Relaxed structures from a DFT study of La in place of Hf at the 180° domain wall on (010) in polar orthorhombic (Pca21) Hf0.5Zr0.5O2

They can include metastable forms and reference structures, such as a clean host or a free molecule. Learned potentials proposed many of the starting structures, and made any amorphous part.

The defect with the wall at one place (Hf27LaO112Zr28, charge -1), relaxed in r2SCAN+rVV10:
168
Lattice="5.0629 5.2509 0 -5.0629 5.2509 0 0.001 0.0001 35.2089" pbc="T T T"
O -1.218 1.372 0.23
O -3.765 6.5 0.232
O 1.298 6.5 0.232
O -1.218 6.622 0.229
Hf 0.077 2.801 1.152
Zr -2.456 5.072 1.157
Zr 2.607 5.072 1.157
Hf 0.077 8.052 1.152
O -3.104 3.265 2.1
O 1.958 3.266 2.1
O -0.564 4.557 2.128
O -0.564 9.808 2.128
O -0.552 1.93 2.873
O -3.097 5.894 2.898
O 1.966 5.894 2.898
O -0.552 7.181 2.873
Zr -2.437 7.702 3.845
Zr 2.626 7.702 3.845
Hf 0.095 0.169 3.851
Hf 0.095 5.42 3.851
O -1.162 3.854 4.799
O -3.709 4.012 4.796
O 1.354 4.012 4.797
O -1.162 9.105 4.798
O -1.168 1.227 5.21
O -1.168 6.477 5.21
O -3.715 6.64 5.213
O 1.348 6.64 5.212
Hf 0.089 2.791 6.176
Zr -2.443 5.079 6.183
Zr 2.621 5.079 6.184
Hf 0.089 8.042 6.176
O -3.13 3.284 7.132
O 1.933 3.285 7.134
O -0.589 4.538 7.161
O -0.586 9.791 7.158
O -0.594 1.91 7.861
O -3.141 5.914 7.886
O 1.924 5.914 7.886
O -0.596 7.16 7.859
Hf 0.08 0.164 8.873
Hf 0.08 5.415 8.874
Zr -2.452 7.704 8.868
Zr 2.612 7.707 8.868
O -1.17 3.848 9.82
O -3.715 4.02 9.809
O 1.347 4.02 9.814
O -1.171 9.097 9.809
O 1.334 1.389 10.225
O -1.184 6.471 10.216
O 3.879 6.478 10.216
O 1.334 6.642 10.22
Hf 0.079 2.79 11.202
Zr -2.456 5.078 11.215
Zr 2.616 5.079 11.21
Hf 0.079 8.045 11.2
O -3.136 3.276 12.142
O 1.928 3.28 12.14
O -0.575 9.809 12.148
O -0.602 4.534 12.184
O -0.602 1.909 12.88
O -3.154 5.896 12.921
O 1.899 5.915 12.901
O -0.623 7.147 12.861
Hf 0.048 0.151 13.916
Hf 0.059 5.431 13.891
Zr -2.491 7.696 13.892
Zr 2.6 7.707 13.895
O -1.217 9.1 14.715
O -1.201 3.872 14.847
O -3.741 3.991 14.846
O 1.309 4.002 14.814
O -1.194 6.513 15.247
O 3.845 6.495 15.221
O 1.32 6.644 15.242
O 1.312 1.365 15.288
Hf 0.068 2.817 16.23
Zr -2.425 5.078 16.241
Zr 2.546 5.068 16.22
Hf 0.055 8.049 16.209
O 4.35 4.526 16.965
O 1.894 3.29 17.221
O -0.513 4.639 17.154
O -3.236 3.403 17.285
O -0.712 2.068 17.875
O 1.972 5.923 17.986
O -2.824 5.976 17.974
O -0.471 7.287 18.024
La -4.95 5.324 18.877
Hf 0.095 5.429 18.952
Zr -2.407 7.723 18.987
Zr 2.61 7.71 18.992
O -1.123 3.893 19.908
O 1.363 4.028 19.938
O -3.604 3.898 20.093
O -1.213 8.997 20.116
O -1.117 6.454 20.359
O 1.35 6.585 20.367
O -3.613 6.694 20.43
O -1.217 1.353 20.475
Hf 0.11 2.8 21.306
Zr -2.389 5.082 21.34
Zr 2.64 5.08 21.34
Hf 0.137 8.002 21.362
O 1.952 3.307 22.34
O -0.54 4.554 22.322
O -0.517 9.814 22.331
O -3.08 3.273 22.373
O -0.507 1.948 23.102
O -3.064 5.888 23.114
O 1.977 5.895 23.109
O -0.554 7.171 23.088
Hf 0.117 0.175 24.024
Hf 0.109 5.419 24.037
Zr -2.44 7.699 24.021
Zr 2.653 7.692 24.041
O -3.726 3.88 25
O 1.332 3.883 24.997
O -1.178 3.993 24.991
O -1.182 9.238 24.981
O -1.149 6.494 25.442
O -3.695 6.629 25.442
O 1.363 6.62 25.437
O -1.143 1.235 25.45
Hf 0.066 2.798 26.343
Zr -2.467 5.074 26.343
Zr 2.601 5.068 26.342
Hf 0.063 8.05 26.335
O -1.819 3.266 27.31
O -4.363 4.554 27.343
O 0.704 4.551 27.344
O -1.818 8.517 27.31
O 0.678 1.933 28.088
O -1.843 5.89 28.113
O 3.22 5.89 28.113
O 0.677 7.184 28.085
Hf 0.029 0.169 29.039
Hf 0.03 5.421 29.038
Zr -2.501 7.699 29.03
Zr 2.56 7.698 29.028
O 1.292 3.858 30.006
O -1.224 4.005 30.001
O 3.838 4.005 30.002
O 1.292 9.109 30.006
O -1.235 1.382 30.43
O -3.78 6.483 30.428
O 1.282 6.483 30.427
O -1.234 6.633 30.431
Hf 0.026 2.794 31.358
Zr -2.504 5.075 31.363
Zr 2.558 5.075 31.364
Hf 0.027 8.045 31.359
O -1.848 3.269 32.32
O 0.67 4.555 32.344
O -1.848 8.52 32.32
O 0.67 9.806 32.344
O 0.674 1.935 33.093
O -1.848 5.888 33.121
O 3.215 5.888 33.121
O 0.675 7.185 33.093
Hf 0.036 0.176 34.057
Hf 0.036 5.426 34.058
Zr -2.494 7.696 34.051
Zr 2.569 7.696 34.052
O -1.186 3.876 34.987
O -3.733 3.996 34.989
O 1.33 3.996 34.989
O -1.186 9.127 34.987
